Relaxed structures from a DFT study of the (021) twin boundary in monoclinic ZrO2

They can include metastable forms and reference structures, such as a clean host or a free molecule. Learned potentials proposed many of the starting structures, and made any amorphous part.

One form of the boundary (112 O and 56 Zr atoms), relaxed in r2SCAN:
168
Lattice="5.1531 0 0 1.7423 11.744 0 0 -2.2902 33.0218" pbc="T T T"
O 4.102 8.725 0.146
Zr 2.973 10.659 0.32
Zr 4.361 4.399 0.445
O 5.166 2.421 0.591
O 2.354 0.697 1.133
O 3.685 6.306 1.199
O 1.298 7.26 1.185
O 6.457 11.516 1.2
O 0.867 4.603 1.677
Zr 1.672 2.598 1.821
Zr 4.785 8.111 2.078
O 3.245 3.934 2.348
O 3.635 10.079 2.308
Zr 2.128 5.915 2.619
Zr 5.221 11.407 2.831
O 6.03 9.438 2.953
O 0.45 2.523 3.416
O 3.23 7.72 3.444
O 2.827 1.575 3.557
O 5.647 6.759 3.655
O 5.122 -0.166 4.061
Zr 2.53 9.61 4.224
Zr 3.95 3.441 4.325
O 2.985 5.334 4.445
Zr 1.246 1.136 4.924
O 4.054 10.979 4.88
Zr 4.349 6.635 5.195
O 5.23 4.707 5.528
O 4.841 2.151 5.702
O 6.206 9.234 5.739
O 2.39 3.019 5.774
O 3.555 8.545 5.813
O 4.335 -0.131 7.1
O 1.802 0.563 7.088
Zr 3.522 1.726 7.085
Zr 1.411 4.607 7.084
O 2.866 6.084 7.077
O 5.489 6.759 7.083
Zr 1.961 8.051 7.084
Zr 4.754 10.281 7.087
O 2.394 3.028 8.39
O 3.553 8.552 8.354
O 6.201 9.223 8.437
O 4.85 2.171 8.454
O 5.234 4.722 8.646
Zr 4.357 6.648 8.98
Zr 1.241 1.14 9.246
O 4.05 10.979 9.304
O 2.984 5.352 9.717
Zr 3.952 3.455 9.834
Zr 2.525 9.61 9.95
O 5.122 -0.159 10.119
O 5.645 6.765 10.528
O 2.826 1.581 10.608
O 5.605 2.539 10.74
O 3.235 7.729 10.727
O 6.02 9.439 11.21
Zr 3.469 -0.338 11.337
Zr 2.133 5.928 11.55
O 3.245 3.949 11.805
O 3.63 10.07 11.878
Zr 4.785 8.116 12.107
Zr 1.673 2.605 12.337
O 0.875 4.615 12.496
O 4.699 -0.258 12.981
O 2.345 0.695 13.026
O 3.692 6.314 12.974
O 1.32 7.29 12.99
O 5.149 2.415 13.539
Zr 4.357 4.4 13.709
Zr 2.973 10.66 13.859
O 4.111 8.724 14.053
O 2.784 3.023 14.287
Zr 3.914 1.087 14.475
Zr 2.542 7.344 14.636
O 1.758 9.338 14.837
O 2.803 -0.703 15.308
O 0.454 0.276 15.35
O 5.575 4.441 15.346
O 3.215 5.43 15.366
O 6.002 7.142 15.811
Zr 5.226 9.14 16.026
Zr 2.109 3.629 16.228
O 3.247 1.675 16.449
O 3.648 7.779 16.572
Zr 4.786 5.824 16.794
Zr 1.669 0.314 16.996
O 0.894 2.312 17.211
O 3.681 4.024 17.656
O 1.321 5.013 17.676
O 6.441 9.177 17.672
O 4.092 10.157 17.714
O 5.137 0.116 18.184
Zr 4.353 2.109 18.386
Zr 2.981 8.366 18.547
O 4.111 6.431 18.735
O 2.785 0.729 18.969
Zr 3.922 -1.206 19.163
Zr 2.539 5.054 19.313
O 1.747 7.038 19.483
O 5.576 2.163 20.031
O 3.203 3.14 20.048
O 4.551 8.759 19.996
O 2.197 9.712 20.041
O 6.021 4.839 20.526
Zr 5.223 6.849 20.685
Zr 2.11 1.337 20.914
O 3.265 -0.617 21.144
O 3.651 5.505 21.216
Zr 4.762 3.526 21.472
Zr 3.426 9.792 21.685
O 0.876 0.015 21.812
O 3.661 1.725 22.295
O 1.291 6.915 22.282
O 4.069 7.873 22.414
O 1.25 2.689 22.494
O 1.774 9.612 22.903
Zr 4.37 -0.156 23.072
Zr 2.944 5.998 23.187
O 3.911 4.101 23.305
O 2.845 -1.525 23.718
Zr 5.654 8.313 23.776
Zr 2.538 2.805 24.042
O 1.661 4.732 24.375
O 0.694 0.231 24.585
O 4.502 6.426 24.632
O 2.045 7.283 24.568
O 3.343 0.902 24.667
Zr 2.142 -0.828 25.934
Zr 4.934 1.403 25.938
O 1.407 2.695 25.938
O 4.03 3.369 25.945
Zr 5.484 4.847 25.938
Zr 3.373 7.728 25.936
O 5.094 8.89 25.933
O 2.561 9.585 25.922
O 3.34 0.909 27.209
O 4.506 6.435 27.248
O 0.689 0.22 27.283
O 2.055 7.302 27.32
O 1.666 4.747 27.494
Zr 2.547 2.819 27.827
O 2.842 -1.525 28.142
Zr 5.649 8.317 28.097
O 3.91 4.12 28.577
Zr 2.945 6.013 28.697
Zr 4.365 -0.156 28.798
O 1.773 9.619 28.96
O 1.249 2.694 29.367
O 4.069 7.878 29.465
O 3.666 1.733 29.578
O 6.445 6.931 29.606
O 0.865 0.016 30.069
Zr 1.674 -1.954 30.19
Zr 4.767 3.539 30.403
O 3.26 -0.625 30.713
O 3.651 5.52 30.674
Zr 2.11 1.343 30.944
Zr 5.224 6.856 31.2
O 6.028 4.851 31.345
O 0.438 -2.062 31.822
O 5.597 2.194 31.837
O 3.21 3.148 31.823
O 4.542 8.757 31.889
O 1.729 7.032 32.431
Zr 2.534 5.054 32.577
Zr 3.922 -1.205 32.702
O 2.793 0.729 32.876

One form of the boundary (112 O and 56 Zr atoms), relaxed in r2SCAN:
168
Lattice="5.1531 0 0 1.7423 11.744 0 0.4499 -1.7017 33.0875" pbc="T T T"
O 3.235 2.845 0.136
Zr 2.113 4.782 0.314
Zr 5.232 10.282 0.447
O 6.01 8.288 0.644
O 3.221 6.572 1.132
O 2.811 0.438 1.198
O 0.443 1.417 1.203
O 5.574 5.616 1.177
O 1.769 10.495 1.62
Zr 2.545 8.487 1.83
Zr 3.908 2.226 2.075
O 2.778 4.201 2.3
O 4.123 9.849 2.382
Zr 1.243 0.047 2.64
Zr 4.378 5.553 2.819
O 5.15 3.564 2.961
O 2.332 1.837 3.45
O 3.713 7.461 3.527
O 1.377 8.498 3.462
O 4.717 0.838 3.631
O 6.063 5.742 3.984
Zr 1.667 3.763 4.179
Zr 4.804 9.306 4.34
O 3.734 11.199 4.551
O 3.2 5.143 4.893
Zr 2.173 7.059 4.96
Zr 3.426 0.757 5.209
O 5.617 7.872 5.624
O 6.027 10.507 5.57
O 5.363 3.476 5.682
O 2.714 2.702 5.804
O 3.264 8.88 5.808
O 4.771 0.822 6.858
Zr 3.723 4.466 6.957
Zr 2.397 10.607 6.984
O 2.115 0.445 7.14
Zr 1.031 2.34 7.063
O 2.686 6.547 7.094
Zr 4.499 7.589 7.174
O 5.154 5.705 7.297
O 2.086 3.671 8.185
O 4.575 2.908 8.255
O 5.868 8.298 8.43
O 3.417 9.102 8.395
O 6.343 10.847 8.664
Zr 3.792 1.008 8.906
Zr 2.277 7.4 9.356
O 3.372 5.584 9.593
O 2.348 -0.229 9.737
Zr 4.984 9.621 9.828
Zr 1.904 4.176 10.136
O 6.143 6.098 10.216
O 4.979 1.112 10.561
O 2.639 2.213 10.576
O 3.902 7.863 10.717
O 6.676 8.797 10.764
O 5.293 3.893 11.122
Zr 4.5 5.898 11.393
Zr 1.501 0.37 11.536
O 4.346 10.172 11.842
O 2.965 4.468 11.979
Zr 4.139 2.529 12.095
Zr 2.772 8.827 12.391
O 2.012 10.838 12.595
O 0.731 1.823 12.944
O 3.062 0.781 12.969
O 5.768 5.869 13.063
O 3.413 6.882 13.07
O 6.209 8.597 13.525
Zr 5.445 10.588 13.727
Zr 2.318 5.101 13.937
O 3.485 3.15 14.091
O 3.865 9.198 14.32
Zr 5.011 7.266 14.513
Zr 1.903 1.779 14.648
O 1.142 3.769 14.93
O 2.567 -0.142 15.369
O 3.908 5.479 15.36
O 1.572 6.506 15.387
O 6.636 10.554 15.405
O 5.328 1.542 15.767
Zr 4.564 3.549 16.039
Zr 3.202 9.802 16.269
O 4.349 7.864 16.485
O 2.996 2.179 16.603
Zr 4.143 0.24 16.819
Zr 2.782 6.493 17.048
O 2.017 8.5 17.321
O 0.709 -0.511 17.683
O 5.773 3.536 17.701
O 3.437 4.563 17.727
O 4.779 10.184 17.719
O 6.203 6.273 18.158
Zr 5.443 8.263 18.439
Zr 2.334 2.776 18.575
O 3.48 0.844 18.768
O 3.86 6.892 18.997
Zr 5.027 4.941 19.151
Zr 1.9 -0.546 19.361
O 1.136 1.445 19.562
O 3.932 3.161 20.018
O 1.577 4.173 20.025
O 6.614 8.22 20.144
O 4.283 9.261 20.118
O 5.334 -0.796 20.493
Zr 4.573 1.215 20.696
Zr 3.206 7.513 20.992
O 4.38 5.574 21.109
O 3 -0.129 21.246
Zr 5.844 9.672 21.551
Zr 2.845 4.144 21.694
O 2.052 6.149 21.965
O 0.669 1.246 22.324
O 3.444 2.179 22.37
O 4.706 7.829 22.511
O 2.366 8.93 22.527
O 1.203 3.944 22.872
Zr 5.441 5.866 22.951
Zr 2.361 0.422 23.26
O 4.997 10.271 23.351
O 3.974 4.459 23.495
Zr 5.069 2.642 23.732
Zr 3.553 9.034 24.181
O 1.002 -0.805 24.424
O 3.928 0.94 24.692
O 1.477 1.745 24.657
O 2.77 7.134 24.832
O 5.259 6.371 24.903
O 2.191 4.337 25.79
Zr 2.846 2.454 25.913
O 5.23 9.597 25.948
O 4.659 3.495 25.994
Zr 6.314 7.702 26.024
Zr 4.948 -0.565 26.104
Zr 3.622 5.576 26.131
O 2.574 9.22 26.229
O 4.081 1.162 27.279
O 4.631 7.34 27.283
O 1.982 6.566 27.405
O 1.318 -0.465 27.517
O 1.728 2.17 27.463
Zr 3.919 9.285 27.879
Zr 5.172 2.983 28.128
O 4.145 4.899 28.194
O 3.611 -1.157 28.536
Zr 2.542 0.736 28.747
Zr 5.678 6.28 28.908
O 1.282 4.3 29.104
O 2.628 9.205 29.457
O 5.968 1.544 29.625
O 3.633 2.581 29.561
O 5.013 8.206 29.638
O 2.195 6.478 30.127
Zr 2.968 4.49 30.268
Zr 6.102 9.995 30.447
O 3.223 0.193 30.706
O 4.567 5.841 30.788
Zr 3.438 7.816 31.012
Zr 4.8 1.556 31.257
O 5.576 -0.453 31.467
O 1.771 4.426 31.911
O 6.902 8.625 31.884
O 4.534 9.605 31.889
O 4.125 3.47 31.955
O 1.335 1.754 32.443
Zr 2.113 -0.239 32.64
Zr 5.233 5.26 32.774
O 4.111 7.197 32.952

One form of the boundary (108 O and 54 Zr atoms), relaxed in r2SCAN:
162
Lattice="5.1531 0 0 1.7423 11.744 0 0.0246 -2.133 32.2299" pbc="T T T"
O 3.246 2.843 0.082
Zr 2.121 4.79 0.287
Zr 5.216 10.265 0.479
O 6.01 8.276 0.679
O 0.412 1.375 1.115
O 3.216 6.567 1.148
O 2.806 0.438 1.19
O 5.603 5.623 1.193
O 1.689 10.433 1.767
Zr 2.499 8.441 1.916
Zr 3.916 2.253 2.027
O 2.793 4.192 2.253
O 4.084 9.833 2.384
Zr 1.225 0.056 2.598
O 5.187 3.567 2.927
Zr 4.399 5.546 2.852
O 2.349 1.851 3.407
O 3.777 7.456 3.524
O 4.746 0.911 3.561
O 1.337 8.332 3.61
Zr 1.692 3.792 4.149
O 6.042 5.743 4.155
Zr 4.79 9.318 4.288
O 3.724 11.232 4.473
O 3.287 5.054 4.726
Zr 3.419 0.791 5.087
Zr 2.323 7.029 5.081
O 6.054 10.522 5.394
O 3.341 8.933 5.597
O 2.704 2.756 5.75
O 5.409 3.505 5.774
O 6.367 7.744 6.623
O 4.776 0.948 6.695
Zr 2.451 10.443 6.755
Zr 3.905 4.336 6.89
O 3.3 6.255 6.855
O 2.193 0.373 6.963
Zr 1.153 2.274 7.168
O 3.281 9.05 8.145
O 2.924 2.916 8.167
O 5.564 4.029 8.302
Zr 2.218 7.307 8.317
O 6.216 10.493 8.367
Zr 3.739 0.705 8.563
O 0.494 1.413 9.069
O 2.979 5.418 9.189
O 5.565 7.327 9.349
O 2.346 -0.472 9.439
Zr 4.669 9.331 9.712
Zr 1.845 3.667 9.933
O 2.967 1.829 10.349
O 3.251 7.834 10.378
Zr 4.363 6.021 10.581
Zr 1.32 0.528 10.903
O 0.988 5.214 11.186
O 0.692 2.602 11.349
O 3.353 4.167 11.442
O 5.974 9.204 11.381
O 3.609 10.198 11.544
O 4.642 0.206 11.727
Zr 3.998 2.263 12.17
Zr 2.53 8.46 12.292
O 3.683 6.515 12.506
O 2.379 0.777 12.752
Zr 5.229 10.593 12.881
Zr 2.087 5.084 13.021
O 1.343 7.083 13.317
O 1.798 9.869 13.737
O 2.79 3.183 13.789
O 4.136 8.804 13.765
O 5.07 2.019 13.924
O 5.495 4.813 14.063
Zr 4.771 6.859 14.43
Zr 1.705 1.382 14.691
O 2.838 -0.557 14.871
O 3.201 5.469 15.005
Zr 4.365 3.545 15.261
Zr 2.999 9.798 15.429
O 0.537 0.063 15.761
O 3.278 1.765 16.128
O 0.98 2.882 16.11
O 5.94 6.729 16.12
O 3.642 7.846 16.102
O 6.383 9.548 16.469
Zr 3.921 -0.187 16.801
Zr 2.555 6.066 16.968
O 3.719 4.142 17.225
O 4.082 10.168 17.359
Zr 5.215 8.229 17.539
Zr 2.149 2.752 17.799
O 1.425 4.798 18.167
O 1.85 7.592 18.306
O 4.13 6.428 18.441
O 5.122 -0.258 18.493
O 2.784 0.807 18.464
O 5.577 2.528 18.913
Zr 4.833 4.527 19.209
Zr 1.691 -0.982 19.349
O 4.541 8.834 19.478
O 3.237 3.096 19.724
Zr 4.39 1.151 19.938
Zr 2.922 7.348 20.06
O 2.278 9.405 20.503
O 3.311 -0.587 20.686
O 0.946 0.407 20.849
O 3.567 5.444 20.788
O 6.228 7.009 20.881
O 5.932 4.397 21.044
Zr 5.6 9.082 21.327
Zr 2.557 3.59 21.649
O 3.669 1.777 21.852
O 3.953 7.782 21.881
Zr 5.075 5.944 22.297
Zr 2.251 0.28 22.518
O 4.574 10.083 22.791
O 1.355 2.284 22.881
O 3.941 4.193 23.041
O 6.426 8.198 23.161
Zr 3.181 8.906 23.667
O 0.704 -0.882 23.863
Zr 4.702 2.304 23.913
O 1.356 5.582 23.928
O 3.639 0.561 24.085
O 3.996 6.695 24.063
Zr 5.767 7.337 25.062
Zr 3.015 5.275 25.34
O 4.727 9.238 25.267
O 3.62 3.356 25.375
Zr 4.469 -0.832 25.475
O 2.144 8.663 25.535
O 0.553 1.867 25.607
O 1.511 6.106 26.456
O 4.216 6.855 26.48
O 3.579 0.678 26.633
O 0.866 -0.911 26.836
Zr 4.597 2.582 27.149
Zr 3.501 8.82 27.143
O 3.633 4.557 27.504
O 3.196 -1.621 27.757
Zr 2.13 0.293 27.942
O 0.878 3.868 28.075
Zr 5.228 5.819 28.081
O 5.583 1.279 28.62
O 3.143 2.155 28.706
O 2.174 8.699 28.669
O 4.571 7.76 28.823
O 1.733 6.044 29.303
Zr 2.521 4.065 29.378
Zr 5.695 9.555 29.632
O 2.836 -0.222 29.846
O 4.127 5.419 29.977
Zr 3.004 7.358 30.202
Zr 4.421 1.17 30.313
O 5.231 -0.822 30.462
O 1.317 3.988 31.037
O 4.114 9.173 31.04
O 3.704 3.044 31.081
O 6.508 8.236 31.115
O 0.91 1.335 31.551
Zr 1.704 -0.654 31.751
Zr 4.799 4.821 31.943
O 3.674 6.768 32.148
